Relaxed crystal structures

ThAg2 (P6/mmm), relaxed in PBE:
{"group": "P6/mmm", "cell": {"a": 4.893, "c": 3.361}, "sites": [["Th", "1a", 0, 0, 0], ["Ag", "2d", "1/3", "2/3", 0.5]]}
